Relaxed structures from a DFT study of cyclo[CH(SiH)CHCHCHCH] adsorbed on Si-terminated tetragonal MoSi2(112)

They can include metastable forms and reference structures, such as a clean host or a free molecule. Learned potentials proposed many of the starting structures, and made any amorphous part.

A slab (C5H6Mo24Si61), relaxed in rev-vdW-DF2 with the first 48 atoms held:
96
Lattice="12.8556 0 0 -3.222 9.6417 0 0 0 25" pbc="T T F"
Si 3.178 3.18 6
Si 9.606 3.18 6
Si -0.039 6.394 6
Si 6.389 6.394 6
Si 3.172 9.608 6
Si 9.6 9.608 6
Si 5.609 2.397 6.673
Si 12.036 2.397 6.673
Si 2.392 5.611 6.673
Si 8.82 5.611 6.673
Si -0.825 8.825 6.673
Si 5.603 8.825 6.673
Mo 1.581 1.583 7.321
Mo 8.009 1.583 7.321
Mo 4.793 4.797 7.321
Mo 11.22 4.797 7.321
Mo 1.576 8.011 7.321
Mo 8.004 8.011 7.321
Si 3.982 0.769 7.968
Si 10.41 0.769 7.968
Si 0.765 3.983 7.968
Si 7.193 3.983 7.968
Si 3.977 7.197 7.968
Si 10.404 7.197 7.968
Si 3.196 3.199 8.641
Si 9.624 3.199 8.641
Si -0.02 6.413 8.641
Si 6.407 6.413 8.641
Si 3.191 9.627 8.641
Si 9.619 9.627 8.641
Mo 5.597 2.385 9.289
Mo 12.024 2.385 9.289
Mo 2.38 5.599 9.289
Mo 8.808 5.599 9.289
Mo -0.836 8.813 9.289
Mo 5.591 8.813 9.289
Si 1.57 1.571 9.937
Si 7.997 1.571 9.937
Si 4.781 4.785 9.937
Si 11.209 4.785 9.937
Si 1.564 7.999 9.937
Si 7.992 7.999 9.937
Si 4 0.787 10.609
Si 10.428 0.787 10.609
Si 0.784 4.001 10.609
Si 7.212 4.001 10.609
Si 3.995 7.215 10.609
Si 10.423 7.215 10.609
Mo 3.183 9.617 11.239
Mo 3.185 3.178 11.264
Mo 9.632 3.177 11.317
Mo -0.028 6.401 11.266
Mo 6.389 6.42 11.264
Mo 9.615 9.62 11.277
Si 2.396 5.609 11.841
Si 8.843 5.612 11.844
Si 5.602 2.402 11.889
Si 12.014 2.429 11.866
Si -0.823 8.836 11.858
Si 5.595 8.829 11.868
Si 1.645 1.56 12.658
Si 8.03 1.579 12.672
Si 4.804 4.755 12.74
Si 1.577 7.971 12.681
Si 7.975 8.02 12.675
Si 11.252 4.793 12.776
Mo 7.222 4.041 13.135
Mo 4.045 0.798 13.195
Mo 10.455 0.776 13.217
Mo 0.834 4.026 13.166
Mo -2.411 7.238 13.168
Mo 4.005 7.234 13.155
Si 3.158 9.508 13.79
Si 3.253 3.106 13.894
Si 9.542 3.406 13.905
Si 0.016 6.333 13.876
Si 6.346 6.414 13.861
Si 9.607 9.473 13.895
Si -0.316 2.124 14.262
Si 2.702 5.443 14.297
Si 8.686 5.855 14.302
Si -0.517 8.664 14.321
Si 5.648 8.834 14.489
Si 6.362 2.118 14.568
Si 9.941 1.775 15.483
C 6.956 1.604 16.401
C 5.181 9.235 16.366
C 8.454 1.14 16.534
H 10.981 2.276 16.462
C 3.768 8.898 16.71
C 6.209 0.359 16.758
H 3.412 7.875 16.84
H 5.13 0.348 16.926
H 5.934 8.723 16.99
H 6.744 2.465 17.055
H 8.742 1.365 17.578

A slab (C5H6Mo24Si61), relaxed in rev-vdW-DF2 with the first 48 atoms held:
96
Lattice="12.8556 0 0 -3.222 9.6417 0 0 0 25" pbc="T T F"
Si 3.178 3.18 6
Si 9.606 3.18 6
Si -0.039 6.394 6
Si 6.389 6.394 6
Si 3.172 9.608 6
Si 9.6 9.608 6
Si 5.609 2.397 6.673
Si 12.036 2.397 6.673
Si 2.392 5.611 6.673
Si 8.82 5.611 6.673
Si -0.825 8.825 6.673
Si 5.603 8.825 6.673
Mo 1.581 1.583 7.321
Mo 8.009 1.583 7.321
Mo 4.793 4.797 7.321
Mo 11.22 4.797 7.321
Mo 1.576 8.011 7.321
Mo 8.004 8.011 7.321
Si 3.982 0.769 7.968
Si 10.41 0.769 7.968
Si 0.765 3.983 7.968
Si 7.193 3.983 7.968
Si 3.977 7.197 7.968
Si 10.404 7.197 7.968
Si 3.196 3.199 8.641
Si 9.624 3.199 8.641
Si -0.02 6.413 8.641
Si 6.407 6.413 8.641
Si 3.191 9.627 8.641
Si 9.619 9.627 8.641
Mo 5.597 2.385 9.289
Mo 12.024 2.385 9.289
Mo 2.38 5.599 9.289
Mo 8.808 5.599 9.289
Mo -0.836 8.813 9.289
Mo 5.591 8.813 9.289
Si 1.57 1.571 9.937
Si 7.997 1.571 9.937
Si 4.781 4.785 9.937
Si 11.209 4.785 9.937
Si 1.564 7.999 9.937
Si 7.992 7.999 9.937
Si 4 0.787 10.609
Si 10.428 0.787 10.609
Si 0.784 4.001 10.609
Si 7.212 4.001 10.609
Si 3.995 7.215 10.609
Si 10.423 7.215 10.609
Mo 3.2 3.2 11.297
Mo 9.621 3.189 11.262
Mo -0.022 6.401 11.276
Mo 6.413 6.399 11.265
Mo 3.18 9.635 11.255
Mo 9.612 9.613 11.261
Si -0.828 8.821 11.85
Si 5.55 8.884 11.835
Si 5.621 2.387 11.896
Si 12.032 2.394 11.865
Si 2.391 5.607 11.879
Si 8.78 5.587 11.989
Si 4.811 4.799 12.541
Si 8.116 7.983 12.606
Si 1.576 1.538 12.695
Si 11.246 4.802 12.681
Si 1.573 7.996 12.713
Si 8.011 1.554 12.776
Mo 4.013 0.782 13.132
Mo 3.969 7.234 13.097
Mo 10.461 0.797 13.165
Mo 0.834 4.012 13.196
Mo 7.203 3.991 13.198
Mo -2.392 7.214 13.186
Si 9.638 3.131 13.838
Si 3.093 2.994 13.948
Si 0.006 6.348 13.887
Si 3.206 9.541 13.886
Si 9.643 9.54 13.879
Si 6.148 8.27 14.077
Si -0.595 2.281 14.329
Si -0.613 8.746 14.305
Si 5.865 5.914 14.377
Si 5.807 2.227 14.456
Si 2.588 5.66 14.467
Si 9.158 5.46 14.598
Si 7.642 4.043 15.73
C 3.7 3.455 15.776
C 3.621 4.964 16.029
C 5.119 2.955 16.141
C 5.108 5.422 16.1
H 2.915 2.901 16.325
H 8.422 2.957 16.434
C 5.92 4.207 16.61
H 5.22 6.3 16.758
H 5.093 2.171 16.912
H 3.104 5.197 16.976
H 6.02 4.211 17.71

A slab (C5H6Mo24Si61), relaxed in rev-vdW-DF2 with the first 48 atoms held:
96
Lattice="12.8556 0 0 -3.222 9.6417 0 0 0 25" pbc="T T F"
Si 3.178 3.18 6
Si 9.606 3.18 6
Si -0.039 6.394 6
Si 6.389 6.394 6
Si 3.172 9.608 6
Si 9.6 9.608 6
Si 5.609 2.397 6.673
Si 12.036 2.397 6.673
Si 2.392 5.611 6.673
Si 8.82 5.611 6.673
Si -0.825 8.825 6.673
Si 5.603 8.825 6.673
Mo 1.581 1.583 7.321
Mo 8.009 1.583 7.321
Mo 4.793 4.797 7.321
Mo 11.22 4.797 7.321
Mo 1.576 8.011 7.321
Mo 8.004 8.011 7.321
Si 3.982 0.769 7.968
Si 10.41 0.769 7.968
Si 0.765 3.983 7.968
Si 7.193 3.983 7.968
Si 3.977 7.197 7.968
Si 10.404 7.197 7.968
Si 3.196 3.199 8.641
Si 9.624 3.199 8.641
Si -0.02 6.413 8.641
Si 6.407 6.413 8.641
Si 3.191 9.627 8.641
Si 9.619 9.627 8.641
Mo 5.597 2.385 9.289
Mo 12.024 2.385 9.289
Mo 2.38 5.599 9.289
Mo 8.808 5.599 9.289
Mo -0.836 8.813 9.289
Mo 5.591 8.813 9.289
Si 1.57 1.571 9.937
Si 7.997 1.571 9.937
Si 4.781 4.785 9.937
Si 11.209 4.785 9.937
Si 1.564 7.999 9.937
Si 7.992 7.999 9.937
Si 4 0.787 10.609
Si 10.428 0.787 10.609
Si 0.784 4.001 10.609
Si 7.212 4.001 10.609
Si 3.995 7.215 10.609
Si 10.423 7.215 10.609
Mo 3.183 3.194 11.225
Mo 9.61 3.209 11.276
Mo -0.027 6.405 11.271
Mo 6.403 6.399 11.255
Mo 3.191 9.607 11.253
Mo 9.625 9.639 11.3
Si 5.631 2.366 11.829
Si 12.035 2.398 11.9
Si 8.82 5.621 11.861
Si -0.813 8.827 11.877
Si 5.594 8.814 11.86
Si 2.368 5.578 11.967
Si 1.606 1.623 12.565
Si 4.808 4.836 12.571
Si 11.205 4.819 12.72
Si 7.963 8.002 12.716
Si 7.983 1.579 12.754
Si 1.588 7.974 12.804
Mo 4.044 0.799 13.106
Mo 10.424 0.8 13.132
Mo 0.76 4.019 13.201
Mo 7.21 4.032 13.185
Mo 4.023 7.19 13.184
Mo -2.422 7.268 13.184
Si 9.571 3.204 13.867
Si -0.05 6.45 13.864
Si 6.371 6.421 13.862
Si 9.428 9.531 13.938
Si 3.123 9.611 13.868
Si 5.31 2.72 14.202
Si 8.786 5.781 14.342
Si 5.545 8.979 14.324
Si 2.817 2.757 14.375
Si 11.892 2.597 14.456
Si -0.745 9.006 14.452
Si 2.766 5.287 14.562
Si 0.903 4.492 15.749
C 0.285 0.496 15.757
C 1.799 0.447 15.989
C -0.232 1.907 16.124
C 2.242 1.946 16.059
H 9.394 9.343 16.32
C 1.006 2.733 16.573
H 0.02 5.394 16.574
H 3.098 2.057 16.745
H 11.848 1.87 16.904
H -1.175 9.591 16.942
H 1.025 2.824 17.674

A slab (C5H6Mo24Si61), relaxed in rev-vdW-DF2 with the first 48 atoms held:
96
Lattice="12.8556 0 0 -3.222 9.6417 0 0 0 25" pbc="T T F"
Si 3.178 3.18 6
Si 9.606 3.18 6
Si -0.039 6.394 6
Si 6.389 6.394 6
Si 3.172 9.608 6
Si 9.6 9.608 6
Si 5.609 2.397 6.673
Si 12.036 2.397 6.673
Si 2.392 5.611 6.673
Si 8.82 5.611 6.673
Si -0.825 8.825 6.673
Si 5.603 8.825 6.673
Mo 1.581 1.583 7.321
Mo 8.009 1.583 7.321
Mo 4.793 4.797 7.321
Mo 11.22 4.797 7.321
Mo 1.576 8.011 7.321
Mo 8.004 8.011 7.321
Si 3.982 0.769 7.968
Si 10.41 0.769 7.968
Si 0.765 3.983 7.968
Si 7.193 3.983 7.968
Si 3.977 7.197 7.968
Si 10.404 7.197 7.968
Si 3.196 3.199 8.641
Si 9.624 3.199 8.641
Si -0.02 6.413 8.641
Si 6.407 6.413 8.641
Si 3.191 9.627 8.641
Si 9.619 9.627 8.641
Mo 5.597 2.385 9.289
Mo 12.024 2.385 9.289
Mo 2.38 5.599 9.289
Mo 8.808 5.599 9.289
Mo -0.836 8.813 9.289
Mo 5.591 8.813 9.289
Si 1.57 1.571 9.937
Si 7.997 1.571 9.937
Si 4.781 4.785 9.937
Si 11.209 4.785 9.937
Si 1.564 7.999 9.937
Si 7.992 7.999 9.937
Si 4 0.787 10.609
Si 10.428 0.787 10.609
Si 0.784 4.001 10.609
Si 7.212 4.001 10.609
Si 3.995 7.215 10.609
Si 10.423 7.215 10.609
Mo 9.611 3.184 11.246
Mo 9.606 9.616 11.248
Mo 3.184 3.195 11.259
Mo -0.021 6.406 11.261
Mo 6.406 6.403 11.27
Mo 3.193 9.617 11.261
Si 5.615 2.397 11.843
Si 11.984 2.437 11.826
Si 2.392 5.618 11.848
Si 8.852 5.596 11.908
Si -0.85 8.821 11.877
Si 5.624 8.815 11.851
Si 1.644 1.55 12.66
Si 8.01 1.588 12.728
Si 4.791 4.79 12.735
Si 1.571 8.021 12.725
Si 8.04 8.016 12.693
Si 11.208 4.767 12.804
Mo 7.221 3.999 13.144
Mo 4.021 0.812 13.154
Mo 10.441 0.79 13.18
Mo 0.819 4.03 13.159
Mo -2.379 7.226 13.159
Mo 4.015 7.235 13.187
Si 6.373 6.441 13.845
Si 3.182 3.168 13.863
Si 9.636 3.18 13.869
Si -0.02 6.423 13.853
Si 3.129 9.627 13.863
Si -0.332 2.034 14.142
Si 5.619 2.497 14.307
Si 2.456 5.623 14.325
Si 5.504 9.04 14.318
Si 9.414 9.284 14.345
Si 8.597 5.707 14.478
Si -0.737 8.889 14.464
Si 10.431 6.476 15.607
H -1.618 5.378 16.236
C 9.407 9.109 16.318
C -1.075 8.864 16.417
C -2.381 8.051 16.663
H 8.397 8.89 16.693
C 0.408 0.738 16.825
C 1.751 0.605 16.861
H -0.178 8.456 16.909
H 2.468 1.388 17.107
H -0.149 1.641 17.08
H -2.444 7.791 17.739

A slab (C5H6Mo24Si61), relaxed in rev-vdW-DF2 with the first 48 atoms held:
96
Lattice="12.8556 0 0 -3.222 9.6417 0 0 0 25" pbc="T T F"
Si 3.178 3.18 6
Si 9.606 3.18 6
Si -0.039 6.394 6
Si 6.389 6.394 6
Si 3.172 9.608 6
Si 9.6 9.608 6
Si 5.609 2.397 6.673
Si 12.036 2.397 6.673
Si 2.392 5.611 6.673
Si 8.82 5.611 6.673
Si -0.825 8.825 6.673
Si 5.603 8.825 6.673
Mo 1.581 1.583 7.321
Mo 8.009 1.583 7.321
Mo 4.793 4.797 7.321
Mo 11.22 4.797 7.321
Mo 1.576 8.011 7.321
Mo 8.004 8.011 7.321
Si 3.982 0.769 7.968
Si 10.41 0.769 7.968
Si 0.765 3.983 7.968
Si 7.193 3.983 7.968
Si 3.977 7.197 7.968
Si 10.404 7.197 7.968
Si 3.196 3.199 8.641
Si 9.624 3.199 8.641
Si -0.02 6.413 8.641
Si 6.407 6.413 8.641
Si 3.191 9.627 8.641
Si 9.619 9.627 8.641
Mo 5.597 2.385 9.289
Mo 12.024 2.385 9.289
Mo 2.38 5.599 9.289
Mo 8.808 5.599 9.289
Mo -0.836 8.813 9.289
Mo 5.591 8.813 9.289
Si 1.57 1.571 9.937
Si 7.997 1.571 9.937
Si 4.781 4.785 9.937
Si 11.209 4.785 9.937
Si 1.564 7.999 9.937
Si 7.992 7.999 9.937
Si 4 0.787 10.609
Si 10.428 0.787 10.609
Si 0.784 4.001 10.609
Si 7.212 4.001 10.609
Si 3.995 7.215 10.609
Si 10.423 7.215 10.609
Mo 3.195 3.214 11.243
Mo 9.601 9.61 11.246
Mo 9.612 3.187 11.252
Mo -0.024 6.403 11.257
Mo 6.404 6.407 11.268
Mo 3.192 9.619 11.26
Si -0.792 2.376 11.828
Si 5.611 2.4 11.841
Si 2.39 5.614 11.845
Si 5.623 8.814 11.848
Si 8.831 5.613 11.902
Si -0.851 8.85 11.86
Si 8.002 1.597 12.718
Si 4.779 4.8 12.71
Si 11.199 4.794 12.723
Si 1.559 8.027 12.717
Si 8.043 8.036 12.74
Si 1.486 1.466 12.971
Mo 4.017 0.817 13.141
Mo 10.454 0.814 13.175
Mo 0.8 4.022 13.168
Mo 7.222 4.012 13.159
Mo -2.37 7.228 13.153
Mo 4.007 7.245 13.183
Si 3.144 3.178 13.823
Si 9.583 3.241 13.847
Si -0.034 6.432 13.843
Si 6.329 6.451 13.84
Si 6.328 0.004 13.862
Si 9.527 9.501 14.207
Si 11.992 2.528 14.271
Si 5.552 2.553 14.306
Si 2.382 5.704 14.327
Si 5.463 9.108 14.307
Si -0.759 8.923 14.439
Si 8.548 5.83 14.464
Si 10.355 6.598 15.625
C 9.466 9.333 16.206
H -1.727 5.507 16.309
C -1.056 8.928 16.388
H 8.421 9.193 16.517
C -2.419 8.21 16.619
C 0.527 0.915 16.738
C 1.856 0.695 16.817
H -0.19 8.461 16.884
H 0.026 1.856 16.968
H 2.617 1.427 17.089
H -2.535 8.002 17.702
